Relaxed structures from a DFT study of an adlayer of Cp on Si-terminated NiSi2(111)

They can include metastable forms and reference structures, such as a clean host or a free molecule. Learned potentials proposed many of the starting structures, and made any amorphous part.

A slab (C30H30Ni36Si72), relaxed in rev-vdW-DF2 with the first 54 atoms held:
168
Lattice="11.5344 0 0 -5.7672 9.9891 0 0 0 30" pbc="T T F"
Si 0 2.22 6
Si 3.845 2.22 6
Si 7.69 2.22 6
Si -1.922 5.55 6
Si 1.922 5.55 6
Si 5.767 5.55 6
Si -3.845 8.879 6
Si 0 8.879 6
Si 3.845 8.879 6
Ni 1.922 1.11 6.785
Ni 5.767 1.11 6.785
Ni 9.612 1.11 6.785
Ni 0 4.44 6.785
Ni 3.845 4.44 6.785
Ni 7.69 4.44 6.785
Ni -1.922 7.769 6.785
Ni 1.922 7.769 6.785
Ni 5.767 7.769 6.785
Si 0 0 7.57
Si 3.845 0 7.57
Si 7.69 0 7.57
Si -1.922 3.33 7.57
Si 1.922 3.33 7.57
Si 5.767 3.33 7.57
Si -3.845 6.659 7.57
Si 0 6.659 7.57
Si 3.845 6.659 7.57
Si 1.922 1.11 9.139
Si 5.767 1.11 9.139
Si 9.612 1.11 9.139
Si 0 4.44 9.139
Si 3.845 4.44 9.139
Si 7.69 4.44 9.139
Si -1.922 7.769 9.139
Si 1.922 7.769 9.139
Si 5.767 7.769 9.139
Ni 0 0 9.924
Ni 3.845 0 9.924
Ni 7.69 0 9.924
Ni -1.922 3.33 9.924
Ni 1.922 3.33 9.924
Ni 5.767 3.33 9.924
Ni -3.845 6.659 9.924
Ni 0 6.659 9.924
Ni 3.845 6.659 9.924
Si 0 2.22 10.709
Si 3.845 2.22 10.709
Si 7.69 2.22 10.709
Si -1.922 5.55 10.709
Si 1.922 5.55 10.709
Si 5.767 5.55 10.709
Si -3.845 8.879 10.709
Si 0 8.879 10.709
Si 3.845 8.879 10.709
Si 0.016 0.012 12.297
Si -1.893 3.313 12.297
Si 1.938 3.341 12.297
Si 5.79 3.308 12.277
Si -3.822 6.638 12.277
Si 0.029 6.642 12.297
Si 3.86 6.671 12.297
Si -1.9 9.967 12.277
Si 1.951 9.972 12.297
Ni 3.86 2.2 13.012
Ni 7.717 2.2 13.038
Ni -1.895 5.529 13.038
Ni 5.782 5.529 13.012
Ni -3.83 8.859 13.012
Ni 0.027 8.859 13.038
Ni 0.03 2.233 13.074
Ni 1.953 5.563 13.074
Ni 3.875 8.893 13.074
Si 1.938 1.09 13.8
Si 5.796 1.09 13.814
Si 3.86 4.42 13.8
Si 7.718 4.419 13.814
Si -1.894 7.749 13.814
Si 5.782 7.75 13.8
Si 9.634 1.125 13.909
Si 0.022 4.455 13.909
Si 1.944 7.784 13.909
Si 3.847 2.17 15.402
Si 5.769 5.499 15.402
Si -3.843 8.829 15.402
Si 7.728 2.175 15.494
Si -1.884 5.504 15.494
Si 0.038 8.834 15.494
Si 0.035 2.27 15.57
Si 1.957 5.599 15.57
Si 3.879 8.929 15.57
Ni 1.935 1.048 16.049
Ni 3.857 4.378 16.049
Ni 5.78 7.707 16.049
Ni 5.778 1.072 16.066
Ni 7.701 4.402 16.066
Ni -1.911 7.732 16.066
Ni 9.657 1.168 16.195
Ni 0.045 4.497 16.195
Ni 1.968 7.827 16.195
Si 5.76 3.286 16.805
Si 7.683 6.615 16.805
Si -1.929 9.945 16.805
Si 1.974 3.277 16.937
Si 3.897 6.607 16.937
Si -5.715 9.936 16.937
Si 7.692 0.078 17.142
Si -1.921 3.407 17.142
Si 0.002 6.737 17.142
H 0.934 2.2 18.747
H 2.856 5.529 18.747
H 4.778 8.859 18.747
H 5.208 1.282 18.803
H 7.79 1.751 18.824
C 1.823 2.865 18.816
H 7.13 4.612 18.803
H -1.822 5.08 18.823
C 3.745 6.194 18.816
H -2.482 7.941 18.803
H 0.101 8.41 18.824
C 5.667 9.524 18.816
C 7.394 0.732 19.022
C -2.218 4.062 19.022
C -0.296 7.391 19.022
H 3.311 1.192 19.165
H 5.234 4.522 19.165
H -4.378 7.852 19.164
C 5.961 0.816 19.421
C 7.884 4.146 19.421
C -1.729 7.475 19.421
H 10.382 1.421 19.495
C 2.929 2.154 19.497
H 0.77 4.751 19.495
C 4.852 5.483 19.497
H 2.692 8.081 19.495
C -4.761 8.813 19.497
C -0.385 0.685 19.703
C 1.538 4.015 19.703
C 3.46 7.345 19.703
C 8.04 0.143 20.226
C -1.572 3.473 20.226
C 0.35 6.802 20.226
H -0.505 3.324 20.343
H 1.417 6.653 20.343
H 3.339 9.983 20.343
C 3.241 2.817 20.645
C 5.163 6.147 20.645
C -4.449 9.476 20.645
C 5.8 0.304 20.671
C 7.722 3.635 20.671
C -1.89 6.963 20.671
C 0.447 0.64 20.779
C 2.369 3.97 20.779
C 4.292 7.299 20.779
H 4.856 0.216 21.21
C 9.016 3.216 21.17
H 6.779 3.547 21.211
C -0.597 6.544 21.17
H -2.834 6.875 21.21
C 1.326 9.874 21.17
H 4.01 2.529 21.361
H 5.932 5.859 21.361
H -3.68 9.188 21.361
H 0.486 1.364 21.594
H 2.408 4.694 21.593
H 4.33 8.024 21.594
H 9.199 2.776 22.151
H -0.414 6.104 22.151
H 1.509 9.434 22.15

A slab (C35H35Ni36Si72), relaxed in rev-vdW-DF2 with the first 54 atoms held:
178
Lattice="11.5344 0 0 -5.7672 9.9891 0 0 0 30" pbc="T T F"
Si 0 2.22 6
Si 3.845 2.22 6
Si 7.69 2.22 6
Si -1.922 5.55 6
Si 1.922 5.55 6
Si 5.767 5.55 6
Si -3.845 8.879 6
Si 0 8.879 6
Si 3.845 8.879 6
Ni 1.922 1.11 6.785
Ni 5.767 1.11 6.785
Ni 9.612 1.11 6.785
Ni 0 4.44 6.785
Ni 3.845 4.44 6.785
Ni 7.69 4.44 6.785
Ni -1.922 7.769 6.785
Ni 1.922 7.769 6.785
Ni 5.767 7.769 6.785
Si 0 0 7.57
Si 3.845 0 7.57
Si 7.69 0 7.57
Si -1.922 3.33 7.57
Si 1.922 3.33 7.57
Si 5.767 3.33 7.57
Si -3.845 6.659 7.57
Si 0 6.659 7.57
Si 3.845 6.659 7.57
Si 1.922 1.11 9.139
Si 5.767 1.11 9.139
Si 9.612 1.11 9.139
Si 0 4.44 9.139
Si 3.845 4.44 9.139
Si 7.69 4.44 9.139
Si -1.922 7.769 9.139
Si 1.922 7.769 9.139
Si 5.767 7.769 9.139
Ni 0 0 9.924
Ni 3.845 0 9.924
Ni 7.69 0 9.924
Ni -1.922 3.33 9.924
Ni 1.922 3.33 9.924
Ni 5.767 3.33 9.924
Ni -3.845 6.659 9.924
Ni 0 6.659 9.924
Ni 3.845 6.659 9.924
Si 0 2.22 10.709
Si 3.845 2.22 10.709
Si 7.69 2.22 10.709
Si -1.922 5.55 10.709
Si 1.922 5.55 10.709
Si 5.767 5.55 10.709
Si -3.845 8.879 10.709
Si 0 8.879 10.709
Si 3.845 8.879 10.709
Si 0 0.001 12.293
Si -1.892 3.325 12.3
Si 1.95 3.337 12.288
Si 5.808 3.3 12.285
Si -3.804 6.616 12.288
Si 3.87 6.648 12.296
Si 0.043 6.651 12.298
Si -1.888 9.956 12.284
Si 1.95 9.977 12.306
Ni 3.889 2.195 13.018
Ni 7.724 2.203 13.04
Ni 1.956 5.542 13.047
Ni 5.799 5.505 13.014
Ni -3.834 8.84 12.999
Ni 0.025 2.242 13.053
Ni -1.859 5.534 13.052
Ni 0.035 8.877 13.061
Ni 3.861 8.873 13.065
Si 1.951 1.092 13.653
Si 3.869 4.419 13.826
Si 7.745 4.416 13.819
Si 5.769 7.724 13.783
Si -1.887 7.755 13.816
Si 5.818 1.109 13.866
Si 9.633 1.114 13.862
Si 1.941 7.751 13.873
Si 0.049 4.449 13.953
Si 3.85 2.146 15.412
Si 5.81 5.431 15.415
Si -3.874 8.812 15.376
Si -0.003 2.28 15.537
Si -1.802 5.523 15.529
Si 1.997 5.551 15.528
Si 0.045 8.861 15.534
Si 3.849 8.852 15.54
Si 7.722 2.196 15.579
Ni 1.868 1.041 15.848
Ni 5.749 7.645 16.039
Ni 5.798 1.107 16.14
Ni 9.643 1.111 16.126
Ni 3.883 4.349 16.084
Ni 7.8 4.411 16.067
Ni 1.944 7.744 16.143
Ni -1.917 7.785 16.073
Ni 0.1 4.457 16.27
Si 7.702 6.635 16.696
Si 3.734 0.01 16.836
Si 5.795 9.919 16.797
Si 2.036 3.203 16.963
Si 5.798 3.427 17.041
Si 3.929 6.523 17.026
Si -0.006 6.726 17.131
Si 1.961 9.926 17.052
Si -1.853 3.309 17.17
H 4.295 1.601 18.247
H 1.277 1.503 18.387
C 3.381 0.983 18.492
C 2.233 2.024 18.568
H -0.293 8.518 18.618
H 4.816 8.964 18.557
C 5.718 9.599 18.707
H 8.39 1.212 18.826
H 1.904 4.906 18.772
H 7.484 5.699 18.759
H 2.742 7.407 18.771
H 7.083 3.083 18.852
C 6.235 3.797 18.917
C 3.452 6.559 18.93
H -2.638 7.242 18.855
H -4.366 7.876 18.94
C 7.802 0.278 18.992
H 5.767 1.18 19.028
H -2.45 4.648 19.006
C -0.392 7.461 18.96
C -1.889 3.698 19.15
H 0.12 4.736 19.247
C 6.836 5.085 19.374
C 2.616 5.42 19.41
C -4.791 8.764 19.391
C -1.759 7.192 19.483
C 6.521 0.68 19.611
H 10.439 1.443 19.567
C 11.148 0.638 19.724
C -0.606 4.123 19.767
C 3.562 0.554 19.876
C 2.175 2.348 19.991
C 5.466 3.37 20.123
H 3.719 9.174 20.09
C 2.737 9.601 20.123
H 4.842 2.498 20.186
C 4.215 6.946 20.152
C 0.463 7.293 20.163
H 1.518 7.512 20.202
H 4.996 7.692 20.199
H -1.607 9.689 20.181
H 7.956 2.567 20.289
C 8.953 2.994 20.283
H 1.476 3.065 20.394
C 2.938 1.456 20.732
C 6.572 5.28 20.687
C -4.652 9.189 20.676
C 2.781 5.279 20.751
C -1.694 6.911 20.812
C 0.264 0.355 20.884
C 6.53 0.399 20.942
C -0.6 3.793 21.087
C 5.727 4.204 21.157
C 3.748 6.244 21.214
C -0.312 6.997 21.238
H 6.923 6.113 21.293
C 2.006 9.733 21.26
C 9.716 3.088 21.402
H 2.252 4.594 21.408
H -4.006 8.736 21.427
H -2.529 6.636 21.454
H 5.745 0.634 21.66
H 0.162 0.911 21.816
H 2.97 1.415 21.822
H 0.162 4.073 21.815
H 5.345 4.095 22.172
H 4.08 6.36 22.245
H 2.303 9.374 22.246
H 0.044 6.85 22.259
H 9.436 2.704 22.384

A slab (C35H35Ni36Si72), relaxed in rev-vdW-DF2 with the first 54 atoms held:
178
Lattice="11.5344 0 0 -5.7672 9.9891 0 0 0 30" pbc="T T F"
Si 0 2.22 6
Si 3.845 2.22 6
Si 7.69 2.22 6
Si -1.922 5.55 6
Si 1.922 5.55 6
Si 5.767 5.55 6
Si -3.845 8.879 6
Si 0 8.879 6
Si 3.845 8.879 6
Ni 1.922 1.11 6.785
Ni 5.767 1.11 6.785
Ni 9.612 1.11 6.785
Ni 0 4.44 6.785
Ni 3.845 4.44 6.785
Ni 7.69 4.44 6.785
Ni -1.922 7.769 6.785
Ni 1.922 7.769 6.785
Ni 5.767 7.769 6.785
Si 0 0 7.57
Si 3.845 0 7.57
Si 7.69 0 7.57
Si -1.922 3.33 7.57
Si 1.922 3.33 7.57
Si 5.767 3.33 7.57
Si -3.845 6.659 7.57
Si 0 6.659 7.57
Si 3.845 6.659 7.57
Si 1.922 1.11 9.139
Si 5.767 1.11 9.139
Si 9.612 1.11 9.139
Si 0 4.44 9.139
Si 3.845 4.44 9.139
Si 7.69 4.44 9.139
Si -1.922 7.769 9.139
Si 1.922 7.769 9.139
Si 5.767 7.769 9.139
Ni 0 0 9.924
Ni 3.845 0 9.924
Ni 7.69 0 9.924
Ni -1.922 3.33 9.924
Ni 1.922 3.33 9.924
Ni 5.767 3.33 9.924
Ni -3.845 6.659 9.924
Ni 0 6.659 9.924
Ni 3.845 6.659 9.924
Si 0 2.22 10.709
Si 3.845 2.22 10.709
Si 7.69 2.22 10.709
Si -1.922 5.55 10.709
Si 1.922 5.55 10.709
Si 5.767 5.55 10.709
Si -3.845 8.879 10.709
Si 0 8.879 10.709
Si 3.845 8.879 10.709
Si -1.898 3.314 12.295
Si 1.953 3.311 12.289
Si 5.803 3.292 12.293
Si -3.816 6.646 12.286
Si 0.047 6.655 12.291
Si 3.884 6.655 12.296
Si -5.759 9.983 12.296
Si -1.894 9.967 12.293
Si 1.961 9.974 12.31
Ni 0.018 2.212 13.028
Ni 3.877 2.186 13.031
Ni -1.88 5.55 13.022
Ni 1.968 5.539 13.02
Ni 5.807 5.517 13.02
Ni -3.839 8.867 13.024
Ni 0.043 8.872 13.046
Ni 7.729 2.192 13.059
Ni 3.873 8.87 13.082
Si 1.937 1.091 13.821
Si 0.039 4.433 13.803
Si 3.883 4.416 13.801
Si 7.742 4.412 13.806
Si 5.789 7.741 13.833
Si -1.894 7.778 13.789
Si 5.808 1.094 13.878
Si 9.647 1.093 13.91
Si 1.951 7.751 13.858
Si 5.849 5.451 15.429
Si -1.815 5.558 15.443
Si 3.893 2.136 15.458
Si 0.001 2.22 15.471
Si 2.034 5.551 15.459
Si -3.84 8.882 15.462
Si 0.054 8.859 15.545
Si 7.754 2.168 15.575
Si 3.884 8.848 15.607
Ni -1.904 7.828 16.027
Ni 1.919 1.094 16.08
Ni 3.924 4.369 16.055
Ni 7.838 4.399 16.058
Ni 0.092 4.452 16.05
Ni 1.957 7.726 16.121
Ni 5.801 7.664 16.088
Ni 5.814 1.085 16.155
Ni 9.677 1.079 16.194
Si 1.987 3.304 16.739
Si -3.78 6.609 16.718
Si 5.809 3.326 16.94
Si -0.017 6.623 16.958
Si -5.666 9.921 17.006
Si 3.859 0.075 17.085
Si -1.779 3.339 17.09
Si 3.944 6.526 17.056
Si 1.913 9.925 17.071
H 7.316 3.167 18.62
H -2.658 7.583 18.592
H 4.858 8.719 18.628
H -1.561 4.961 18.719
H 2.421 6.716 18.699
C 6.289 3.569 18.777
H 0.875 3.808 18.811
C -0.497 6.96 18.821
H -0.114 8.003 18.759
H 3.269 9.36 18.803
H 3.032 4.069 18.907
H 6.887 5.755 18.852
C 5.729 9.367 18.868
C 3.428 0.202 19
H 1.901 1.899 19.038
C -1.393 3.898 18.988
C 3.437 6.327 18.961
H -3.165 9.425 18.992
C 2.267 9.796 18.98
H 8.697 1.937 19.152
C -1.938 7.067 19.206
H 7.012 7.521 19.18
C 0.006 3.648 19.439
C 6.458 4.915 19.384
C 3.192 4.957 19.512
C 2.699 1.383 19.561
C 6.642 8.446 19.601
C 8.243 1.099 19.657
H 10.506 1.239 19.697
H 5.472 1.702 19.761
C 11.117 0.375 19.895
C 5.72 2.751 19.869
C 0.107 6.33 20.037
H 1.447 7.916 19.97
C 1.651 8.965 20.043
H 1.141 6.022 20.146
H -0.747 8.97 20.124
C -1.474 9.762 20.136
C 9.357 3.665 20.226
C 3.812 7.11 20.186
H 4.054 8.163 20.239
H 8.296 3.853 20.325
C -2.105 6.675 20.497
C 0.009 3.267 20.743
C 6.163 4.835 20.706
C 3.004 1.494 20.883
C 3.229 5.007 20.866
C -4.833 8.83 20.909
C 7.857 1.015 20.957
C 5.701 3.493 21.007
C -0.836 6.242 21.016
C 0.14 0.035 21.085
H -3.039 6.688 21.054
C 3.988 0.506 21.238
C -1.34 3.293 21.236
C 1.588 9.676 21.199
H 0.887 3.051 21.341
C 3.614 6.334 21.284
H 6.251 5.646 21.427
H 3.056 4.17 21.536
H 2.551 2.18 21.593
H 7.914 1.808 21.697
H -4.292 8.322 21.705
H 0.036 0.587 22.019
H 5.385 3.144 21.991
H -0.67 5.85 22.018
H 4.438 0.384 22.224
H 1.241 9.288 22.157
H -1.641 3.084 22.264
H 3.734 6.667 22.315

A slab (C35H35Ni36Si72), relaxed in rev-vdW-DF2 with the first 54 atoms held:
178
Lattice="11.5344 0 0 -5.7672 9.9891 0 0 0 30" pbc="T T F"
Si 0 2.22 6
Si 3.845 2.22 6
Si 7.69 2.22 6
Si -1.922 5.55 6
Si 1.922 5.55 6
Si 5.767 5.55 6
Si -3.845 8.879 6
Si 0 8.879 6
Si 3.845 8.879 6
Ni 1.922 1.11 6.785
Ni 5.767 1.11 6.785
Ni 9.612 1.11 6.785
Ni 0 4.44 6.785
Ni 3.845 4.44 6.785
Ni 7.69 4.44 6.785
Ni -1.922 7.769 6.785
Ni 1.922 7.769 6.785
Ni 5.767 7.769 6.785
Si 0 0 7.57
Si 3.845 0 7.57
Si 7.69 0 7.57
Si -1.922 3.33 7.57
Si 1.922 3.33 7.57
Si 5.767 3.33 7.57
Si -3.845 6.659 7.57
Si 0 6.659 7.57
Si 3.845 6.659 7.57
Si 1.922 1.11 9.139
Si 5.767 1.11 9.139
Si 9.612 1.11 9.139
Si 0 4.44 9.139
Si 3.845 4.44 9.139
Si 7.69 4.44 9.139
Si -1.922 7.769 9.139
Si 1.922 7.769 9.139
Si 5.767 7.769 9.139
Ni 0 0 9.924
Ni 3.845 0 9.924
Ni 7.69 0 9.924
Ni -1.922 3.33 9.924
Ni 1.922 3.33 9.924
Ni 5.767 3.33 9.924
Ni -3.845 6.659 9.924
Ni 0 6.659 9.924
Ni 3.845 6.659 9.924
Si 0 2.22 10.709
Si 3.845 2.22 10.709
Si 7.69 2.22 10.709
Si -1.922 5.55 10.709
Si 1.922 5.55 10.709
Si 5.767 5.55 10.709
Si -3.845 8.879 10.709
Si 0 8.879 10.709
Si 3.845 8.879 10.709
Si -1.886 3.315 12.293
Si 1.955 3.344 12.284
Si 5.806 3.296 12.277
Si -3.791 6.628 12.291
Si 0.039 6.65 12.299
Si 3.876 6.657 12.29
Si -1.886 9.949 12.292
Si 1.94 9.947 12.31
Si -5.753 9.986 12.298
Ni 3.893 2.2 13.01
Ni 7.719 2.179 13.024
Ni 5.803 5.513 13.01
Ni 1.963 5.561 13.025
Ni -3.821 8.836 13.019
Ni 0.035 2.247 13.051
Ni -1.856 5.531 13.062
Ni 0.016 8.851 13.095
Ni 3.872 8.868 13.066
Si 1.957 1.089 13.656
Si 7.741 4.41 13.726
Si 5.808 1.091 13.844
Si 9.648 1.108 13.836
Si 3.863 4.429 13.804
Si 5.786 7.726 13.795
Si 0.075 4.462 13.934
Si -1.901 7.731 13.906
Si 1.949 7.753 13.9
Si 3.857 2.159 15.386
Si 5.877 5.446 15.387
Si -3.845 8.789 15.437
Si 7.721 2.116 15.507
Si 0.041 2.28 15.513
Si 2.024 5.576 15.498
Si 3.885 8.835 15.544
Si -1.78 5.497 15.558
Si 0.009 8.807 15.579
Ni 1.912 1.049 15.85
Ni 7.844 4.32 15.935
Ni 5.777 1.068 16.113
Ni 9.672 1.103 16.096
Ni 3.912 4.39 16.055
Ni 5.803 7.641 16.051
Ni 0.16 4.47 16.249
Ni -1.951 7.705 16.2
Ni 1.966 7.762 16.181
Si -5.708 9.961 16.757
Si 5.801 3.371 16.879
Si 7.698 6.414 16.941
Si -2.029 9.974 16.869
Si 2.082 3.21 16.953
Si 3.947 6.554 17.038
Si 1.953 9.958 17.029
Si -1.785 3.305 17.085
Si 0.049 6.724 17.2
H 4.386 1.632 18.136
H 5.983 6.199 18.249
C 3.486 1.035 18.493
H 1.369 1.565 18.497
C 2.341 2.076 18.601
H 7.376 3.514 18.562
C 6.434 4.093 18.576
C 6.875 5.592 18.593
H 4.964 8.981 18.554
H 8.459 1.332 18.693
H -4.01 8.235 18.735
H -0.154 8.522 18.695
C 5.806 9.702 18.663
H 2.821 7.356 18.812
C 7.811 0.458 18.941
H -2.276 4.807 18.853
C -1.775 3.827 19.04
H 2.284 4.787 18.988
C 3.619 6.605 19.023
H -2.495 7.25 19.025
H 5.885 1.58 19.059
H 0.306 4.724 19.106
C -0.252 7.476 19.067
C -4.585 8.979 19.274
C 6.605 0.992 19.605
H 10.396 1.428 19.603
C -0.458 4.172 19.643
C 2.941 5.412 19.583
C -1.601 7.223 19.634
C -0.348 0.695 19.708
C 3.793 0.695 19.875
C 5.896 3.89 19.941
C 2.398 2.482 20
C 6.972 5.887 20.011
H 3.658 9.21 19.952
C 2.731 9.738 20.043
H 8.043 2.762 20.173
C 9.043 3.174 20.182
C 4.364 7.142 20.201
C 0.64 7.296 20.244
H 5.043 7.985 20.213
H -1.369 9.836 20.179
H 5.291 3.051 20.267
H 1.698 7.496 20.259
H 1.729 3.216 20.424
H 7.335 6.822 20.423
C -4.429 9.391 20.561
C 3.237 1.651 20.727
C 0.382 0.459 20.831
C 6.373 4.878 20.772
C 6.646 0.713 20.94
C 3.172 5.338 20.928
C -0.458 3.848 20.963
C -1.5 6.936 20.961
C 2.06 9.925 21.21
C -1.714 3.222 21.296
C 4.017 6.435 21.312
C -0.105 7.002 21.342
H -3.694 9.009 21.27
H 2.769 4.6 21.619
H -2.316 6.663 21.631
H 5.915 1.02 21.688
H 0.333 4.076 21.678
H 0.279 0.992 21.776
H 3.354 1.673 21.812
H 6.243 4.913 21.852
H 2.355 9.529 22.182
H 9.539 2.836 22.276
H 4.369 6.64 22.324
H 0.283 6.839 22.349

A slab (C35H35Ni36Si72), relaxed in rev-vdW-DF2 with the first 54 atoms held:
178
Lattice="11.5344 0 0 -5.7672 9.9891 0 0 0 30" pbc="T T F"
Si 0 2.22 6
Si 3.845 2.22 6
Si 7.69 2.22 6
Si -1.922 5.55 6
Si 1.922 5.55 6
Si 5.767 5.55 6
Si -3.845 8.879 6
Si 0 8.879 6
Si 3.845 8.879 6
Ni 1.922 1.11 6.785
Ni 5.767 1.11 6.785
Ni 9.612 1.11 6.785
Ni 0 4.44 6.785
Ni 3.845 4.44 6.785
Ni 7.69 4.44 6.785
Ni -1.922 7.769 6.785
Ni 1.922 7.769 6.785
Ni 5.767 7.769 6.785
Si 0 0 7.57
Si 3.845 0 7.57
Si 7.69 0 7.57
Si -1.922 3.33 7.57
Si 1.922 3.33 7.57
Si 5.767 3.33 7.57
Si -3.845 6.659 7.57
Si 0 6.659 7.57
Si 3.845 6.659 7.57
Si 1.922 1.11 9.139
Si 5.767 1.11 9.139
Si 9.612 1.11 9.139
Si 0 4.44 9.139
Si 3.845 4.44 9.139
Si 7.69 4.44 9.139
Si -1.922 7.769 9.139
Si 1.922 7.769 9.139
Si 5.767 7.769 9.139
Ni 0 0 9.924
Ni 3.845 0 9.924
Ni 7.69 0 9.924
Ni -1.922 3.33 9.924
Ni 1.922 3.33 9.924
Ni 5.767 3.33 9.924
Ni -3.845 6.659 9.924
Ni 0 6.659 9.924
Ni 3.845 6.659 9.924
Si 0 2.22 10.709
Si 3.845 2.22 10.709
Si 7.69 2.22 10.709
Si -1.922 5.55 10.709
Si 1.922 5.55 10.709
Si 5.767 5.55 10.709
Si -3.845 8.879 10.709
Si 0 8.879 10.709
Si 3.845 8.879 10.709
Si 0.013 0.004 12.295
Si -1.895 3.321 12.297
Si 1.968 3.303 12.291
Si 5.821 3.289 12.297
Si -3.806 6.646 12.287
Si 3.89 6.642 12.295
Si 0.046 6.651 12.292
Si -1.883 9.967 12.287
Si 1.958 9.977 12.308
Ni 0.027 2.224 13.031
Ni 3.905 2.175 13.036
Ni 1.97 5.525 13.026
Ni 5.823 5.513 13.026
Ni -1.879 5.55 13.029
Ni -3.826 8.877 13.011
Ni 0.038 8.873 13.049
Ni 7.737 2.189 13.063
Ni 3.874 8.863 13.057
Si 1.955 1.104 13.802
Si 0.035 4.437 13.842
Si 3.9 4.402 13.789
Si 5.8 7.747 13.787
Si -1.894 7.78 13.808
Si 1.951 7.753 13.819
Si 5.831 1.093 13.927
Si 9.655 1.098 13.878
Si 7.758 4.4 13.854
Si 2.038 5.528 15.432
Si 5.868 5.457 15.433
Si -3.85 8.91 15.425
Si 3.946 2.119 15.491
Si 0.005 2.252 15.482
Si -1.819 5.579 15.457
Si 0.055 8.867 15.54
Si 7.777 2.174 15.649
Si 3.898 8.854 15.563
Ni 1.935 1.131 16.047
Ni 3.959 4.348 16.036
Ni 5.812 7.704 16.034
Ni 9.703 1.067 16.143
Ni 7.832 4.409 16.125
Ni 0.083 4.477 16.112
Ni 1.967 7.719 16.069
Ni -1.923 7.828 16.058
Ni 5.863 1.07 16.219
Si -3.8 6.649 16.71
Si 2.012 3.335 16.767
Si 3.957 6.548 16.871
Si 3.761 0.011 17.05
Si 0.036 6.674 16.978
Si -5.646 9.976 17.017
Si -1.785 3.38 17.106
Si 5.825 3.392 17.089
Si 2.02 9.844 17.11
H 1.657 5.256 18.462
H -0.633 8.223 18.522
H -3.826 7.934 18.649
H 4.461 1.334 18.684
H -1.059 1.943 18.707
C 3.519 6.521 18.733
H 2.968 7.484 18.729
H 5.126 8.707 18.704
H 1.917 2.083 18.811
H -2.478 6.276 18.798
C -0.398 7.173 18.811
C 3.654 0.599 18.928
H 8.765 0.883 18.905
H 7.074 2.923 18.876
H 7.534 5.49 18.876
C 5.97 9.412 18.892
C -1.361 2.977 19.005
C 6.228 3.644 18.993
C 8.063 0.034 19.064
H 0.765 3.766 19.098
C 2.523 5.472 19.077
H 6.134 1.137 19.246
C -4.431 8.534 19.32
C 2.561 1.481 19.441
C -1.616 6.548 19.39
C 6.94 4.85 19.51
C -0.135 3.53 19.648
C 6.895 0.594 19.773
C 4.43 6.541 19.911
H 1.495 7.733 19.946
H 5.315 7.159 20.016
C 0.522 7.265 19.97
H 8.224 2.438 20.13
H 3.882 8.688 20.076
C 11.369 0.112 20.176
C 9.229 2.839 20.155
C 5.521 3.14 20.216
H -0.894 9.125 20.217
C 2.979 9.257 20.157
C -1.647 9.897 20.166
H 10.607 0.87 20.303
H 4.836 2.307 20.271
C 2.778 5.012 20.329
C -1.438 6.366 20.722
C -4.323 8.554 20.671
C 2.564 1.461 20.796
H 2.207 4.265 20.868
C 6.833 4.899 20.86
C 3.919 5.716 20.86
C -0.319 3.597 20.992
C 6.971 0.333 21.105
C -0.116 6.832 21.088
C 3.519 0.475 21.246
C -5.263 9.516 21.202
C -1.665 3.176 21.304
C 5.966 3.831 21.297
H -3.614 7.968 21.251
C 2.368 9.515 21.344
H 1.908 2.044 21.438
H -2.15 5.907 21.402
H 7.287 5.645 21.509
H 0.404 3.945 21.727
H 6.259 0.664 21.858
H 4.305 5.593 21.869
H 0.299 6.838 22.097
H 3.697 0.194 22.286
H 9.432 3.131 22.302
H 5.68 3.628 22.33
H 2.706 9.144 22.312
H -5.39 9.764 22.257
